Relaxed structures: Fm-3m HfO2(111) on Pnma SrCaSi(001)

7 cells of HfO2(111) on 2 of SrCaSi(001), with [2-31] along [1-10]; the film is strained by +4.2% and −1.2% in the plane and −1.5% along its normal. The learned potential PET-MAD placed the film on the substrate, for up to three pairs of terminations. DFT then relaxed up to 6 Å on each side of the interface, with the rest of the substrate held and the rest of the film rigid, and the same atoms of each slab alone.

The interface (20 Ca, 49 Hf, 98 O, 20 Si and 20 Sr atoms), relaxed in r2SCAN+rVV10:
207
Lattice="4.911 8.0662 0 -4.911 8.0662 0 0 0 56" pbc="T T F"
Sr -1.227 3.732 6.986
Sr -1.227 11.798 6.986
Ca -3.69 7.08 7.813
Ca 1.221 7.08 7.813
Si -3.684 10.04 7.8
Si 1.227 10.04 7.8
Ca -1.228 9.198 9.263
Ca 3.683 9.198 9.263
Si -1.233 6.144 9.418
Si 3.678 6.144 9.418
Sr 1.227 3.935 10.197
Sr 1.227 12.001 10.197
Sr -3.681 7.945 11.478
Sr 1.23 7.945 11.478
Si -1.228 2.153 12.151
Si -1.228 10.219 12.151
Ca -1.228 5.225 12.443
Ca -1.228 13.291 12.443
Ca 1.228 2.841 13.792
Ca 1.228 10.907 13.792
Si 1.228 5.913 14.083
Si 1.228 13.979 14.083
Sr -1.228 8.239 14.75
Sr 3.683 8.239 14.75
Sr -1.228 4.206 16.037
Sr -1.228 12.272 16.037
Si -3.683 9.946 16.704
Si 1.228 9.946 16.704
Ca -3.683 6.874 16.995
Ca 1.228 6.874 16.995
Ca -1.228 9.258 18.344
Ca 3.683 9.258 18.344
Si -1.228 6.186 18.636
Si 3.683 6.186 18.636
Sr 1.228 3.86 19.303
Sr 1.228 11.926 19.303
Sr -3.683 7.893 20.589
Sr 1.228 7.893 20.589
Si -1.228 2.153 21.257
Si -1.228 10.219 21.257
Ca -1.228 5.225 21.548
Ca -1.228 13.291 21.548
Ca 1.228 2.841 22.897
Ca 1.228 10.907 22.897
Si 1.228 5.913 23.188
Si 1.228 13.979 23.188
Sr 3.71 8.257 23.848
Sr -1.272 8.247 23.905
Sr -1.258 4.227 24.967
Sr -1.204 12.188 25.181
Si 1.287 9.842 25.711
Si -3.679 9.857 25.732
Ca 1.237 6.855 26.107
Ca -3.754 6.985 26.324
Si -1.236 6.247 27.742
Ca 3.486 8.924 27.692
Ca -0.948 9.301 27.675
Sr 0.819 3.804 27.993
Sr 1.661 11.979 28.042
Si -1.234 13.853 28.008
O -1.154 2.714 28.902
O 0.109 9.672 29.746
O 2.978 8.424 29.951
O -3.158 10.883 29.976
O 0.597 5.98 30.422
O -3.308 7.122 30.466
O 2.024 12.219 30.489
Hf -1.548 5.844 30.572
Hf -0.5 15.055 30.619
Hf -1.347 2.344 30.788
Hf 2.121 4.617 30.901
Hf 1.086 7.959 30.878
O -0.739 12.994 30.93
Hf -2.712 9.101 30.988
Hf 0.292 11.244 31.037
O 0.171 1.001 31.405
O -1.017 7.796 31.424
O -0.487 4.035 31.575
O 1.756 9.839 31.705
O 2.604 6.721 31.754
O -1.563 10.72 31.821
O 0.027 14.899 32.819
O 1.738 4.512 32.914
O -1.943 5.745 32.902
O -2.698 8.946 33.035
O 0.881 7.959 33.086
O 0.501 11.543 33.075
O -1.179 2.154 33.255
Hf 0.219 0.622 33.746
Hf -0.517 4.088 33.668
Hf -1.185 7.576 33.709
Hf 2.212 6.406 33.791
Hf 1.703 9.898 33.806
Hf -1.886 11.059 33.825
Hf 1.015 13.418 33.864
O 1.023 2.638 34.434
O 0.238 5.988 34.433
O 3.095 8.204 34.447
O -0.493 9.552 34.44
O -1.15 12.999 34.442
O 2.438 11.882 34.53
O -3.192 7.196 34.612
O 0.214 0.625 35.947
O -0.487 4.082 35.947
O 2.319 6.386 35.947
O -1.189 7.539 35.947
O 1.617 9.844 35.947
O -1.891 10.996 35.947
O 0.916 13.3 35.947
Hf 0.925 2.552 36.652
Hf 0.223 6.009 36.652
Hf -3.284 7.162 36.652
Hf 3.03 8.314 36.652
Hf -0.478 9.466 36.652
Hf 2.328 11.771 36.652
Hf -1.18 12.923 36.652
O -1.171 2.176 37.356
O 1.635 4.48 37.356
O -1.873 5.633 37.356
O 0.933 7.937 37.356
O -2.575 9.09 37.356
O 0.232 11.394 37.356
O -0.47 14.851 37.356
O 0.916 2.546 38.813
O 0.214 6.002 38.813
O -3.294 7.155 38.813
O 3.021 8.307 38.813
O -0.487 9.459 38.813
O 2.319 11.764 38.813
O -1.189 12.916 38.813
Hf -1.18 2.168 39.518
Hf 1.627 4.473 39.518
Hf -1.881 5.625 39.518
Hf 0.925 7.93 39.518
Hf -2.583 9.082 39.518
Hf 0.223 11.387 39.518
Hf -0.478 14.844 39.518
O 0.232 0.639 40.222
O -0.47 4.096 40.222
O 2.336 6.401 40.222
O -1.171 7.553 40.222
O 1.635 9.858 40.222
O -1.873 11.01 40.222
O 0.933 13.315 40.222
O -1.189 2.161 41.679
O 1.617 4.466 41.679
O -1.891 5.618 41.679
O 0.916 7.923 41.679
O -2.592 9.075 41.679
O 0.214 11.38 41.679
O -0.487 14.837 41.679
Hf 0.223 0.632 42.384
Hf -0.478 4.089 42.384
Hf 2.328 6.393 42.384
Hf -1.18 7.546 42.384
Hf 1.627 9.85 42.384
Hf -1.881 11.003 42.384
Hf 0.925 13.307 42.384
O 0.933 2.56 43.089
O 0.232 6.017 43.089
O -3.276 7.169 43.089
O 3.038 8.321 43.089
O -0.47 9.474 43.089
O 2.336 11.778 43.089
O -1.171 12.931 43.089
O 0.178 0.6 44.552
O -0.524 4.057 44.552
O 2.283 6.362 44.552
O -1.225 7.514 44.552
O 1.581 9.819 44.552
O -1.927 10.971 44.552
O 0.879 13.276 44.552
Hf 0.866 2.52 45.259
Hf 0.164 5.977 45.259
Hf -3.344 7.13 45.259
Hf 2.97 8.282 45.259
Hf -0.537 9.434 45.259
Hf 2.269 11.739 45.259
Hf -1.239 12.891 45.259
O -1.226 2.142 45.978
O 1.58 4.446 45.978
O -1.928 5.599 45.978
O 0.878 7.903 45.978
O -2.629 9.056 45.978
O 0.177 11.36 45.978
O -0.525 14.817 45.978
O 0.799 2.483 47.384
O 0.098 5.94 47.384
O -3.41 7.092 47.384
O 2.904 8.245 47.384
O -0.604 9.397 47.384
O 2.202 11.701 47.384
O -1.305 12.854 47.384
Hf -1.16 2.129 48.095
Hf 1.646 4.434 48.095
Hf -1.862 5.586 48.095
Hf 0.944 7.89 48.095
Hf -2.563 9.043 48.095
Hf 0.243 11.347 48.095
Hf -0.459 14.804 48.095
O 0.024 0.549 48.896
O -0.678 4.006 48.896
O 2.128 6.311 48.896
O -1.379 7.463 48.896
O 1.427 9.767 48.896
O -2.081 10.92 48.896
O 0.725 13.224 48.896

The strained slab of Fm-3m HfO2(111) alone (49 Hf and 98 O atoms), relaxed in r2SCAN+rVV10:
147
Lattice="4.911 8.0662 0 -4.911 8.0662 0 0 0 32" pbc="T T F"
O 1.382 2.617 6.564
O -0.817 13.017 6.593
O -2.943 7.257 6.659
O 3.069 8.327 6.717
O 0.293 6.032 6.764
O -0.349 9.542 6.76
O 2.426 11.844 6.776
Hf -2.468 9.14 7.418
Hf 1.582 4.415 7.508
Hf -1.83 5.707 7.461
Hf 0.944 7.932 7.513
Hf 0.272 11.49 7.479
Hf -0.52 14.841 7.498
Hf 3.605 10.197 7.551
O 0.3 0.711 8.121
O -0.305 3.942 8.165
O 2.461 6.325 8.162
O 1.711 9.87 8.218
O 1.034 13.469 8.243
O -1.024 7.608 8.262
O -1.727 11.2 8.252
O -1.182 2.142 9.65
O -1.771 5.574 9.556
O 1.039 7.903 9.599
O -2.56 9.122 9.55
O 0.325 11.401 9.605
O -0.482 14.89 9.62
O 1.613 4.49 9.663
Hf 0.293 0.647 10.279
Hf -0.416 4.093 10.335
Hf 2.394 6.402 10.338
Hf -1.142 7.533 10.333
Hf -1.846 11.01 10.32
Hf 0.975 13.294 10.326
Hf 1.673 9.848 10.363
O 0.974 2.543 11.037
O -3.208 7.166 10.993
O -0.44 9.46 11.01
O -1.116 12.926 11.021
O 0.24 6.035 11.057
O 3.062 8.318 11.076
O 2.37 11.793 11.057
O 0.209 0.597 12.504
O -0.492 4.054 12.504
O 2.314 6.359 12.504
O -1.194 7.511 12.504
O 1.612 9.816 12.504
O -1.896 10.968 12.504
O 0.911 13.273 12.504
Hf 0.92 2.525 13.209
Hf 0.218 5.981 13.209
Hf -3.289 7.134 13.209
Hf 3.025 8.286 13.209
Hf -0.483 9.438 13.209
Hf 2.323 11.743 13.209
Hf -1.185 12.895 13.209
O -1.176 2.148 13.914
O 1.63 4.453 13.914
O -1.878 5.605 13.914
O 0.928 7.91 13.914
O -2.58 9.062 13.914
O 0.227 11.367 13.914
O -0.475 14.823 13.914
O 0.911 2.518 15.371
O 0.209 5.975 15.371
O -3.299 7.127 15.371
O 3.015 8.279 15.371
O -0.492 9.432 15.371
O 2.314 11.736 15.371
O -1.194 12.889 15.371
Hf -1.185 2.14 16.075
Hf 1.622 4.445 16.075
Hf -1.886 5.597 16.075
Hf 0.92 7.902 16.075
Hf -2.588 9.054 16.075
Hf 0.218 11.359 16.075
Hf -0.483 14.816 16.075
O 0.227 0.612 16.78
O -0.475 4.069 16.78
O 2.331 6.373 16.78
O -1.176 7.526 16.78
O 1.63 9.83 16.78
O -1.878 10.982 16.78
O 0.928 13.287 16.78
O -1.194 2.134 18.237
O 1.612 4.438 18.237
O -1.895 5.591 18.237
O 0.911 7.895 18.237
O -2.597 9.048 18.237
O 0.209 11.352 18.237
O -0.492 14.809 18.237
Hf 0.218 0.604 18.941
Hf -0.483 4.061 18.941
Hf 2.323 6.366 18.941
Hf -1.185 7.518 18.941
Hf 1.622 9.822 18.941
Hf -1.886 10.975 18.941
Hf 0.92 13.28 18.941
O 0.928 2.532 19.646
O 0.227 5.989 19.646
O -3.281 7.141 19.646
O 3.033 8.294 19.646
O -0.475 9.446 19.646
O 2.331 11.751 19.646
O -1.176 12.903 19.646
O 0.173 0.573 21.109
O -0.529 4.029 21.109
O 2.278 6.334 21.109
O -1.23 7.486 21.109
O 1.576 9.791 21.109
O -1.932 10.943 21.109
O 0.874 13.248 21.109
Hf 0.861 2.493 21.816
Hf 0.159 5.95 21.816
Hf -3.349 7.102 21.816
Hf 2.965 8.254 21.816
Hf -0.542 9.406 21.816
Hf 2.264 11.711 21.816
Hf -1.244 12.863 21.816
O -1.231 2.114 22.535
O 1.575 4.419 22.535
O -1.933 5.571 22.535
O 0.873 7.876 22.535
O -2.634 9.028 22.535
O 0.172 11.333 22.535
O -0.53 14.79 22.535
O 0.794 2.455 23.942
O 0.093 5.912 23.942
O -3.415 7.064 23.942
O 2.899 8.217 23.942
O -0.609 9.369 23.942
O 2.197 11.674 23.942
O -1.31 12.826 23.942
Hf -1.165 2.101 24.652
Hf 1.641 4.406 24.652
Hf -1.867 5.558 24.652
Hf 0.939 7.863 24.652
Hf -2.568 9.015 24.652
Hf 0.238 11.32 24.652
Hf -0.464 14.777 24.652
O 0.019 0.521 25.453
O -0.683 3.978 25.453
O 2.123 6.283 25.453
O -1.384 7.435 25.453
O 1.422 9.74 25.453
O -2.086 10.892 25.453
O 0.72 13.197 25.453
